Relaxed structures: I41/amd Sn(101) on Im-3m Ra(110)

2 cells of Sn(101) on 2 of Ra(110), with [11-1] along [1-1-1]; the film is strained by +2.4% and −3.9% in the plane and +1.3% along its normal. The learned potential PET-MAD placed the film on the substrate, for up to three pairs of terminations. DFT then relaxed up to 6 Å on each side of the interface, with the rest of the substrate held and the rest of the film rigid, and the same atoms of each slab alone.

The interface (Ra8Sn20), relaxed in r2SCAN+rVV10:
28
Lattice="4.5007 0 0 1.5002 8.4865 0 0 0 40.32" pbc="T T F"
Ra 1.56 2.118 7.191
Ra 4.561 6.362 7.191
Ra 0 0 11.094
Ra 3 4.243 11.094
Ra 4.433 6.399 14.637
Ra 1.431 2.137 14.783
Ra 3.443 4.31 18.414
Ra 5.34 8.373 18.601
Sn 1.324 2.301 20.322
Sn 3.12 6.751 20.967
Sn 5.377 4.967 21.667
Sn 3.594 1.537 22.031
Sn 3.753 7.825 23.662
Sn 3.202 3.746 23.938
Sn 1.519 6.194 24.768
Sn 1.034 1.822 24.855
Sn 3.647 0.277 26.711
Sn 4.397 4.52 26.711
Sn 2.153 2.731 27.636
Sn 2.903 6.975 27.636
Sn 0.386 1.198 29.51
Sn 1.136 5.441 29.51
Sn 3.395 3.649 30.52
Sn 4.145 7.893 30.52
Sn 1.458 2.038 32.307
Sn 2.208 6.281 32.307
Sn 3.749 0.283 33.244
Sn 4.499 4.527 33.244

The strained slab of I41/amd Sn(101) alone (Sn20), relaxed in r2SCAN+rVV10:
20
Lattice="4.5007 0 0 1.5002 8.4865 0 0 0 25.6" pbc="T T F"
Sn 1.952 2.735 6.664
Sn 2.702 6.979 6.665
Sn 4.234 0.973 7.558
Sn 4.984 5.216 7.558
Sn 3.052 3.618 9.365
Sn 3.802 7.862 9.366
Sn 0.812 1.818 10.411
Sn 1.563 6.061 10.41
Sn 3.55 0.319 12.349
Sn 4.3 4.562 12.349
Sn 2.057 2.774 13.273
Sn 2.807 7.017 13.273
Sn 0.289 1.24 15.147
Sn 1.039 5.484 15.147
Sn 3.298 3.692 16.158
Sn 4.048 7.935 16.158
Sn 1.361 2.08 17.944
Sn 2.112 6.324 17.944
Sn 3.653 0.326 18.882
Sn 4.403 4.569 18.882
